Relaxed structures: Fm-3m Pt(110) on P21/m Ta2Se3(10-1)

6 cells of Pt(110) on 2 of Ta2Se3(10-1), with [1-1-1] along [010]; the film is strained by +2.8% and +0.2% in the plane and −1.5% along its normal. The learned potential PET-MAD placed the film on the substrate, for up to three pairs of terminations. DFT then relaxed up to 6 Å on each side of the interface, with the rest of the substrate held and the rest of the film rigid, and the same atoms of each slab alone.

The interface (Pt54Se24Ta16), relaxed in r2SCAN+rVV10:
94
Lattice="6.8299 0 0 0 9.912 0 0 0 35.84" pbc="T T F"
Se 2.565 6.409 6.771
Se 5.98 6.409 6.771
Se 0.859 9.642 6.902
Se 4.274 9.642 6.902
Se 0.859 3.419 7.197
Se 4.274 3.419 7.197
Ta 2.567 1.585 7.718
Ta 5.982 1.585 7.718
Ta 2.563 8.292 8.485
Ta 5.978 8.292 8.485
Ta 0.856 5.808 8.596
Ta 4.271 5.808 8.596
Ta 0.857 2.616 9.735
Ta 4.272 2.616 9.735
Se 2.566 0.7 10.062
Se 5.981 0.7 10.062
Se 0.856 7.702 10.27
Se 4.27 7.702 10.27
Se 2.566 4.604 10.371
Se 5.981 4.604 10.371
Se 0.849 2.501 12.638
Se 4.279 2.479 12.704
Se 2.566 9.28 12.727
Se 5.959 9.238 12.86
Se 0.879 6.311 13.131
Se 4.255 6.285 13.135
Ta 6.001 4.418 13.447
Ta 2.549 4.408 13.481
Ta 2.421 1.259 14.407
Ta 6.11 1.297 14.445
Ta 0.945 8.63 14.563
Ta 4.128 8.607 14.592
Ta 4.27 5.427 15.561
Ta 0.824 5.455 15.592
Se 2.578 3.52 15.943
Se 5.962 3.547 15.993
Se 4.24 0.666 16.14
Se 5.98 7.431 16.136
Se 0.878 0.534 16.288
Se 2.608 7.367 16.269
Pt 1.407 4.722 18.184
Pt 3.698 6.202 18.244
Pt 3.797 1.26 18.444
Pt 6.059 2.976 18.414
Pt 5.937 7.914 18.472
Pt 1.432 9.65 18.484
Pt 1.492 2.211 19.631
Pt 3.723 3.82 19.572
Pt 5.99 5.442 19.599
Pt 1.425 7.075 19.633
Pt 6.012 0.494 19.71
Pt 3.677 8.71 19.677
Pt 1.444 4.623 21.006
Pt 3.724 6.26 21.026
Pt 3.721 1.354 21.065
Pt 6.009 2.98 21.06
Pt 5.982 7.93 21.074
Pt 1.443 9.559 21.101
Pt 5.995 0.506 22.44
Pt 1.45 2.152 22.409
Pt 3.72 3.815 22.391
Pt 6 5.453 22.397
Pt 1.451 7.076 22.406
Pt 3.718 8.755 22.424
Pt 3.725 1.326 23.796
Pt 6.002 2.978 23.796
Pt 1.448 4.63 23.796
Pt 3.725 6.282 23.796
Pt 6.002 7.934 23.796
Pt 1.448 9.586 23.796
Pt 6.003 0.502 25.133
Pt 1.45 2.154 25.133
Pt 3.727 3.806 25.133
Pt 6.003 5.458 25.133
Pt 1.45 7.11 25.133
Pt 3.727 8.762 25.133
Pt 3.729 1.329 26.481
Pt 6.005 2.981 26.481
Pt 1.452 4.633 26.481
Pt 3.729 6.285 26.481
Pt 6.005 7.937 26.481
Pt 1.452 9.589 26.481
Pt 6.009 0.5 27.987
Pt 1.455 2.152 27.987
Pt 3.732 3.804 27.987
Pt 6.009 5.456 27.987
Pt 1.455 7.108 27.987
Pt 3.732 8.76 27.987
Pt 3.733 1.325 29.107
Pt 6.01 2.977 29.107
Pt 1.456 4.629 29.107
Pt 3.733 6.281 29.107
Pt 6.01 7.933 29.107
Pt 1.456 9.585 29.107

The strained slab of Fm-3m Pt(110) alone (Pt54), relaxed in r2SCAN+rVV10:
54
Lattice="6.8299 0 0 0 9.912 0 0 0 24" pbc="T T F"
Pt 3.767 1.407 6.697
Pt 6.043 3.058 6.697
Pt 1.491 4.712 6.697
Pt 3.767 6.363 6.696
Pt 6.043 8.015 6.697
Pt 1.491 9.668 6.697
Pt 6.037 0.565 7.793
Pt 1.484 2.218 7.793
Pt 3.76 3.869 7.793
Pt 6.037 5.521 7.793
Pt 1.484 7.174 7.793
Pt 3.76 8.825 7.794
Pt 3.731 1.343 9.329
Pt 6.007 2.994 9.329
Pt 1.454 4.647 9.329
Pt 3.731 6.299 9.329
Pt 6.008 7.951 9.329
Pt 1.454 9.603 9.329
Pt 6.001 0.503 10.621
Pt 1.447 2.155 10.621
Pt 3.724 3.807 10.622
Pt 6.001 5.459 10.621
Pt 1.448 7.111 10.621
Pt 3.724 8.763 10.622
Pt 3.726 1.327 12.014
Pt 6.003 2.979 12.014
Pt 1.45 4.631 12.014
Pt 3.726 6.283 12.014
Pt 6.003 7.934 12.014
Pt 1.45 9.586 12.014
Pt 6.005 0.503 13.352
Pt 1.451 2.155 13.352
Pt 3.728 3.807 13.352
Pt 6.005 5.459 13.352
Pt 1.451 7.111 13.352
Pt 3.728 8.763 13.352
Pt 3.73 1.33 14.699
Pt 6.007 2.982 14.699
Pt 1.454 4.634 14.699
Pt 3.73 6.286 14.699
Pt 6.007 7.938 14.699
Pt 1.454 9.59 14.699
Pt 6.01 0.5 16.206
Pt 1.457 2.152 16.206
Pt 3.733 3.805 16.206
Pt 6.01 5.457 16.206
Pt 1.457 7.109 16.206
Pt 3.733 8.761 16.206
Pt 3.735 1.326 17.325
Pt 6.011 2.978 17.325
Pt 1.458 4.63 17.325
Pt 3.735 6.282 17.325
Pt 6.011 7.934 17.325
Pt 1.458 9.586 17.325
